Relaxed point defects in Cd5Al4S11 (C2)

Each is one defect in a periodic cell, named by the atoms that it adds and removes. Nearby atoms may have rearranged, and its site needn't be the most stable one. Unless it was free, the lattice is the bulk crystal's, which may come from another functional.

P in place of one S atom (Al12Cd15PS32, charge +1), loosely relaxed in r2SCAN+rVV10:
60
Lattice="6.3671 -8.3284 0.0645 6.3671 8.3284 0.0645 -3.0267 0 13.0028" pbc="T T T"
Cd 6.343 -2.671 0.127
Cd 12.613 0.122 0.131
S 4.498 -4.352 0.831
S 10.59 -1.365 0.75
S 4.435 1.235 0.775
P 6.995 4.836 1.182
Cd 2.495 2.799 1.462
Cd 8.734 0.143 1.603
S 0.615 1.322 2.08
S 6.887 -1.377 2.188
Al 5.139 5.745 2.339
Cd 2.68 -3.459 2.41
Al 5.298 -5.628 2.527
Al 5.196 -0.004 2.543
S 3.597 4.311 3.16
S 3.486 -1.219 3.367
S 9.861 1.543 3.367
S 5.991 1.594 3.966
S 5.897 7.056 4.01
S 5.956 -4.086 4.067
Al 4.229 2.797 4.729
Al 4.316 -2.718 4.831
Al 10.522 -0.059 4.839
S 2.467 -3.982 5.11
S 2.459 1.518 5.107
S 8.748 -1.319 5.215
Cd 6.871 0.18 5.911
Cd 6.813 5.684 5.933
Cd 6.855 -5.497 5.957
S 4.893 -7.186 6.595
S 4.947 -1.52 6.63
S 4.888 4.006 6.571
Cd 2.965 -5.48 7.125
Cd 2.897 0.117 7.123
Cd 2.887 5.665 7.193
S 1.007 -1.332 7.908
S 7.351 -4.12 7.952
S 7.377 1.519 7.953
Al 5.621 -2.826 8.398
Al -0.801 -0.126 8.351
Al 5.59 2.754 8.387
S 3.85 -4.078 9.045
S 3.877 1.43 9.052
S 3.815 6.99 9.164
S 6.338 -1.271 9.872
S -0.161 1.456 9.851
S 6.182 4.298 9.945
Al 4.469 -5.573 10.637
Al 4.567 -0.082 10.591
Al 4.295 5.338 10.652
S 2.555 3.978 10.798
S 2.745 -6.917 10.997
S 2.82 -1.438 10.991
Cd 1.084 0.178 11.538
Cd 7.162 -2.815 11.693
Cd 7.144 2.786 11.725
S 5.207 1.218 12.349
S 5.188 -4.312 12.387
S 4.715 6.286 12.739
Cd 3.274 2.789 12.903

P in place of one S atom (Al12Cd15PS32, charge +3), loosely relaxed in r2SCAN+rVV10:
60
Lattice="6.3671 -8.3284 0.0645 6.3671 8.3284 0.0645 -3.0267 0 13.0028" pbc="T T T"
Cd 6.388 2.687 0.103
S 4.459 -4.259 0.633
S 10.856 -1.582 0.729
S 4.44 1.189 0.848
Cd 8.867 -0.093 1.363
Cd 2.505 -2.848 1.51
Cd 2.522 2.771 1.527
S 6.866 -6.902 2.105
S 6.943 4.025 2.132
S 6.97 -1.437 2.202
Al 5.142 -5.547 2.343
Al 5.233 5.409 2.339
Al 5.222 -0.109 2.542
S 9.733 1.543 3.147
S 3.428 -1.286 3.278
S 3.451 4.357 3.305
S 6.124 6.965 3.728
S 5.792 -4.107 3.97
S 5.953 1.433 4.059
Al 10.863 0.032 4.259
Al 4.136 -2.812 4.749
Al 4.191 2.708 4.662
S 2.395 1.412 5.018
S 2.387 -4.092 5.264
Cd 7.108 -5.197 5.718
Cd 6.682 5.526 5.708
S 9.451 -0.836 5.866
Cd 6.926 0.214 6.002
P 4.66 -7.781 6.546
S 5.013 -1.605 6.518
S 4.88 3.877 6.552
Cd 3.306 0.268 6.986
S -0.077 -0.668 7.17
Cd 2.676 -5.175 7.446
Cd 3.039 5.423 7.453
S 7.344 -4.2 7.94
S 7.364 1.453 8.107
Al 5.653 -2.814 8.38
Al 5.571 2.729 8.448
Al -1.35 0.056 8.903
S 3.795 1.468 9.073
S 3.945 -4.025 9.184
S 3.475 6.898 9.439
S 6.277 4.39 9.81
S 6.32 -1.266 9.851
S -0.075 1.52 9.933
Al 4.525 -0.088 10.587
Al 4.598 -5.503 10.78
Al 4.478 5.386 10.8
S 2.77 -1.401 10.939
S 2.886 -6.884 10.998
S 2.794 3.979 11.053
Cd 7.247 -2.844 11.605
Cd 7.217 2.788 11.577
Cd 0.848 -0.068 11.728
S 5.304 1.213 12.277
S -1.119 -1.587 12.383
S 5.291 -4.24 12.495
Cd 3.358 -8.266 13.054
Cd 3.352 -2.632 13.062

P in place of one S atom (Al12Cd15PS32, atomic moments summing to 0.6 μB), relaxed in r2SCAN+rVV10:
60
Lattice="6.3671 -8.3284 0.0645 6.3671 8.3284 0.0645 -3.0267 0 13.0028" pbc="T T T"
Cd 6.384 -2.709 0.068
S 4.458 -4.314 0.725
S 10.835 -1.566 0.789
S 4.466 1.229 0.752
Cd 2.513 -2.815 1.488
Cd 8.883 -0.052 1.501
Cd 2.512 2.738 1.479
S 6.885 -6.939 2.127
S 6.895 -1.392 2.141
S 6.905 4.132 2.131
Al 5.157 -5.587 2.483
Al 5.174 -0.032 2.512
Al 5.183 5.49 2.482
S 3.412 -1.247 3.259
S 9.764 1.51 3.267
S 3.414 4.293 3.254
S 5.854 -4.067 4.021
S 5.886 7.002 4
S 5.841 1.476 4.061
Al 4.13 -2.799 4.744
Al 10.513 -0.049 4.752
Al 4.11 2.747 4.759
S 2.364 -4.059 5.162
S 8.73 -1.308 5.208
S 2.325 1.49 5.167
Cd 6.729 -5.427 5.974
Cd 6.82 0.116 5.962
Cd 6.801 5.687 5.954
P 4.863 -7.172 6.561
S 4.868 -1.578 6.559
S 4.863 3.974 6.561
Cd 3.01 -5.435 7.143
Cd 2.909 0.109 7.163
Cd 2.927 5.682 7.175
S 1.015 -1.325 7.93
S 7.361 -4.064 7.964
S 7.402 1.497 7.954
Al 5.595 -2.799 8.38
Al -0.763 -0.055 8.36
Al 5.616 2.75 8.365
S 3.87 -4.064 9.103
S 3.887 1.473 9.063
S 3.851 7.01 9.116
S 6.32 -1.247 9.862
S -0.034 1.508 9.853
S 6.31 4.291 9.873
Al 4.57 -5.589 10.633
Al 4.556 -0.035 10.612
Al 4.544 5.495 10.639
S 2.842 -6.941 10.993
S 2.84 -1.395 11
S 2.822 4.137 10.988
Cd 7.211 -2.817 11.635
Cd 0.848 -0.051 11.619
Cd 7.219 2.74 11.645
S -1.106 -1.564 12.332
S 5.271 -4.321 12.396
S 5.266 1.228 12.369
Cd 3.351 -8.262 13.061
Cd 3.352 2.839 13.059

P in place of one S atom (Al12Cd15PS32, charge +2, atomic moments summing to 0.6 μB), relaxed in r2SCAN+rVV10:
60
Lattice="6.3671 -8.3284 0.0645 6.3671 8.3284 0.0645 -3.0267 0 13.0028" pbc="T T T"
Cd 6.36 -2.679 0.08
Cd 6.389 2.752 0.065
S 4.462 -4.319 0.722
S 10.826 -1.55 0.737
S 4.457 1.213 0.814
Cd 2.513 -2.839 1.496
Cd 8.892 -0.043 1.52
Cd 2.519 2.753 1.51
S 6.902 -6.938 2.118
S 6.925 4.073 2.113
S 6.923 -1.412 2.18
Al 5.2 5.444 2.351
Al 5.18 -5.592 2.461
Al 5.191 -0.06 2.545
S 3.417 -1.278 3.278
S 9.802 1.515 3.323
S 3.438 4.339 3.253
S 5.993 6.976 3.797
S 5.859 -4.092 4.04
S 5.917 1.478 4.048
Al 10.663 -0.109 4.611
Al 4.179 2.759 4.688
Al 4.153 -2.803 4.756
S 2.405 1.481 5.051
S 2.415 -4.124 5.218
S 8.881 -1.258 5.3
Cd 6.717 5.5 5.661
Cd 6.881 -5.393 5.914
Cd 6.873 0.131 5.937
P 5.376 -7.552 6.538
S 4.886 -1.584 6.567
S 4.869 3.93 6.565
Cd 3.069 0.216 7.066
S 0.409 -0.679 7.212
Cd 2.954 5.596 7.202
Cd 2.605 -5.144 7.441
S 7.374 -4.122 7.982
S 7.339 1.433 8.028
Al 5.641 -2.798 8.382
Al 5.559 2.716 8.417
Al -1.161 0.123 8.733
S 3.803 1.46 9.095
S 3.942 -4.053 9.167
S 3.67 6.942 9.238
S 6.312 4.337 9.82
S 6.318 -1.247 9.86
S -0.034 1.542 9.985
Al 4.533 -0.076 10.621
Al 4.519 5.434 10.71
Al 4.577 -5.531 10.772
S 2.856 -6.903 10.995
S 2.787 -1.414 10.963
S 2.812 4.063 11.014
Cd 7.237 -2.818 11.612
Cd 7.201 2.761 11.635
Cd 0.847 -0.088 11.734
S -1.127 -1.587 12.355
S 5.287 1.196 12.355
S 5.285 -4.249 12.474
Cd 3.347 -8.259 13.061

P in place of one S atom (Al24Cd30PS65, charge -1), relaxed in r2SCAN+rVV10:
120
Lattice="12.7342 5.5523 0.129 3.0267 5.5523 -13.0028 -6.3671 13.8807 -0.0645" pbc="T T T"
Cd 3.021 5.633 -12.997
Cd 9.39 13.909 -12.937
Cd 9.417 8.572 -12.821
S 1.113 9.564 -12.322
S 1.104 15.12 -12.326
S 7.449 17.912 -12.253
S 1.108 20.653 -12.327
S 7.486 23.477 -12.252
S 7.467 12.336 -12.245
Cd -0.851 16.636 -11.603
Cd 5.491 19.469 -11.552
Cd 5.576 8.307 -11.503
Cd 5.543 13.845 -11.532
Cd 11.892 16.622 -11.47
Cd 11.749 11.023 -11.418
S 3.56 6.967 -10.947
S 3.537 12.507 -10.941
S 9.89 15.285 -10.887
S 3.539 18.059 -10.935
S 9.905 20.825 -10.875
Al 1.828 8.298 -10.553
P 9.972 9.553 -10.647
Al 1.817 13.856 -10.565
Al 1.798 19.399 -10.572
Al 8.249 11.008 -10.501
Al 8.173 16.638 -10.503
Al 8.189 22.201 -10.513
S 0.062 12.626 -9.818
S 0.047 18.162 -9.812
S 6.44 20.966 -9.751
S 6.386 9.882 -9.718
S 12.824 12.627 -9.694
S 6.414 15.418 -9.748
S 2.53 4.267 -9.029
S 2.517 9.83 -9.024
S 8.843 12.616 -8.964
S 2.507 15.362 -9.021
S 8.881 18.139 -8.958
S 8.823 6.979 -8.919
Al 7.123 8.315 -8.271
Al 0.779 11.076 -8.322
Al 7.135 13.865 -8.254
Al 0.773 16.625 -8.319
Al 7.154 19.418 -8.266
Al 13.535 11.095 -8.199
S -0.986 9.806 -7.915
S -0.991 15.352 -7.911
S 5.364 7.029 -7.842
S 5.365 12.598 -7.839
S 5.388 18.15 -7.842
S 11.794 9.82 -7.724
Cd -2.914 16.778 -7.185
Cd 3.455 8.451 -7.118
Cd 9.823 11.227 -7.114
Cd 3.443 14.001 -7.1
Cd 3.446 19.537 -7.088
Cd 9.819 16.765 -7.05
S 1.519 6.754 -6.491
S 1.494 12.299 -6.5
S 1.492 17.837 -6.493
S 7.876 9.525 -6.448
S 7.856 15.088 -6.428
S 7.879 20.62 -6.432
Cd -0.45 8.426 -5.9
Cd -0.455 13.997 -5.885
Cd 5.919 5.673 -5.828
Cd 5.929 11.211 -5.841
Cd 5.909 16.777 -5.823
Cd 12.298 8.438 -5.724
S -2.378 12.576 -5.154
S 3.992 4.255 -5.096
S 3.996 9.809 -5.095
S 10.348 12.576 -5.05
S 3.984 15.364 -5.082
S 10.358 7.031 -5.01
Al 2.236 5.533 -4.673
Al 2.226 11.071 -4.689
Al -4.137 13.852 -4.74
Al 2.216 16.631 -4.667
Al 8.593 8.311 -4.625
Al 8.591 13.848 -4.628
S 0.51 4.268 -3.959
S 0.495 9.803 -3.988
S 0.49 15.353 -3.979
S 6.864 7.044 -3.926
S 6.857 12.586 -3.921
S 6.86 18.142 -3.914
S -3.41 15.402 -3.257
S 2.949 7.079 -3.178
S 2.939 12.618 -3.201
S 2.948 18.177 -3.188
S 9.313 9.863 -3.132
S 9.305 15.398 -3.132
Al 1.214 2.759 -2.429
Al 7.551 5.528 -2.382
Al 1.191 8.302 -2.44
Al 7.553 11.078 -2.38
Al 1.192 13.854 -2.432
Al 7.55 16.627 -2.379
S -0.531 6.948 -2.063
S -0.529 12.492 -2.08
S 5.844 4.159 -2.031
S 5.838 9.725 -1.987
S 5.823 15.283 -2.007
S 12.225 6.962 -1.936
Cd -2.52 8.306 -1.478
Cd -2.502 13.869 -1.46
Cd 3.885 5.53 -1.394
Cd 10.216 8.298 -1.353
Cd 3.852 11.088 -1.406
Cd 3.835 16.647 -1.367
S -4.456 12.337 -0.759
S 1.925 4.013 -0.667
S 1.902 9.57 -0.683
S 1.881 15.132 -0.703
S 8.29 6.788 -0.636
S 8.267 12.346 -0.619
Cd 0.005 5.618 0
Cd -0.005 11.197 0
Cd 6.344 13.965 0.06
